Relaxed structures from a DFT study of atomic F adsorbed on Cu(111)

They can include metastable forms and reference structures, such as a clean host or a free molecule. Learned potentials proposed many of the starting structures, and made any amorphous part.

A slab (Cu64F), relaxed in rev-vdW-DF2 with the first 32 atoms held:
65
Lattice="10.2041 0 0 -5.102 8.837 0 0 0 20" pbc="T T F"
Cu 1.276 0.736 6
Cu 3.826 0.736 6
Cu 6.378 0.736 6
Cu 8.929 0.736 6
Cu 0 2.946 6
Cu 2.551 2.946 6
Cu 5.102 2.946 6
Cu 7.653 2.946 6
Cu -1.276 5.155 6
Cu 1.275 5.155 6
Cu 3.826 5.155 6
Cu 6.378 5.155 6
Cu -2.551 7.364 6
Cu 0 7.364 6
Cu 2.551 7.364 6
Cu 5.102 7.364 6
Cu 0 0 8.083
Cu 2.551 0 8.083
Cu 5.102 0 8.083
Cu 7.653 0 8.083
Cu -1.276 2.209 8.083
Cu 1.275 2.209 8.083
Cu 3.826 2.209 8.083
Cu 6.378 2.209 8.083
Cu -2.551 4.418 8.083
Cu 0 4.418 8.083
Cu 2.551 4.418 8.083
Cu 5.102 4.418 8.083
Cu -3.827 6.628 8.083
Cu -1.276 6.628 8.083
Cu 1.276 6.628 8.083
Cu 3.826 6.628 8.083
Cu 2.527 1.48 10.138
Cu 5.078 1.484 10.146
Cu 7.632 1.48 10.142
Cu 3.806 3.695 10.138
Cu 6.355 3.695 10.138
Cu 5.079 5.906 10.134
Cu -3.853 8.109 10.134
Cu -1.3 8.11 10.138
Cu 1.256 8.111 10.142
Cu 3.807 8.109 10.134
Cu -0.025 1.5 10.166
Cu -1.291 3.696 10.165
Cu 1.247 3.696 10.164
Cu -2.56 5.894 10.164
Cu -0.022 5.894 10.165
Cu 2.513 5.895 10.166
Cu 1.258 0.732 12.198
Cu 3.799 0.747 12.207
Cu 8.893 0.73 12.198
Cu 6.347 0.75 12.207
Cu -0.031 2.885 12.238
Cu 2.558 2.938 12.175
Cu 7.595 2.938 12.178
Cu 5.075 2.957 12.207
Cu -1.364 5.201 12.238
Cu 1.308 5.205 12.237
Cu 3.818 5.166 12.198
Cu 6.331 5.169 12.2
Cu -2.589 7.391 12.2
Cu -0.026 7.412 12.178
Cu 2.535 7.392 12.198
Cu 5.074 7.376 12.201
F -0.016 4.422 13.644

A slab (Cu64F), relaxed in rev-vdW-DF2 with the first 32 atoms held:
65
Lattice="10.2041 0 0 -5.102 8.837 0 0 0 20" pbc="T T F"
Cu 1.276 0.736 6
Cu 3.826 0.736 6
Cu 6.378 0.736 6
Cu 8.929 0.736 6
Cu 0 2.946 6
Cu 2.551 2.946 6
Cu 5.102 2.946 6
Cu 7.653 2.946 6
Cu -1.276 5.155 6
Cu 1.275 5.155 6
Cu 3.826 5.155 6
Cu 6.378 5.155 6
Cu -2.551 7.364 6
Cu 0 7.364 6
Cu 2.551 7.364 6
Cu 5.102 7.364 6
Cu 0 0 8.083
Cu 2.551 0 8.083
Cu 5.102 0 8.083
Cu 7.653 0 8.083
Cu -1.276 2.209 8.083
Cu 1.275 2.209 8.083
Cu 3.826 2.209 8.083
Cu 6.378 2.209 8.083
Cu -2.551 4.418 8.083
Cu 0 4.418 8.083
Cu 2.551 4.418 8.083
Cu 5.102 4.418 8.083
Cu -3.827 6.628 8.083
Cu -1.276 6.628 8.083
Cu 1.276 6.628 8.083
Cu 3.826 6.628 8.083
Cu -0.023 1.483 10.137
Cu 2.53 1.486 10.144
Cu 5.081 1.483 10.138
Cu 7.631 1.483 10.134
Cu 1.256 3.691 10.144
Cu 3.803 3.691 10.144
Cu 2.529 5.904 10.136
Cu 1.254 8.112 10.134
Cu 3.804 8.112 10.135
Cu -1.299 3.704 10.159
Cu 6.356 3.704 10.161
Cu -2.573 5.902 10.169
Cu -0.033 5.897 10.159
Cu 5.093 5.896 10.16
Cu -3.837 8.103 10.16
Cu -1.307 8.104 10.161
Cu 6.354 0.748 12.2
Cu 8.903 0.749 12.2
Cu 1.244 0.761 12.199
Cu 3.806 0.763 12.198
Cu -0.014 2.947 12.2
Cu 5.067 2.946 12.198
Cu 7.627 2.923 12.181
Cu 2.526 2.958 12.207
Cu -1.256 5.142 12.237
Cu 6.31 5.135 12.242
Cu 1.266 5.164 12.199
Cu 3.787 5.167 12.199
Cu -2.569 7.429 12.242
Cu 0.006 7.395 12.181
Cu 2.526 7.377 12.2
Cu 5.046 7.395 12.181
F -2.581 5.908 13.685
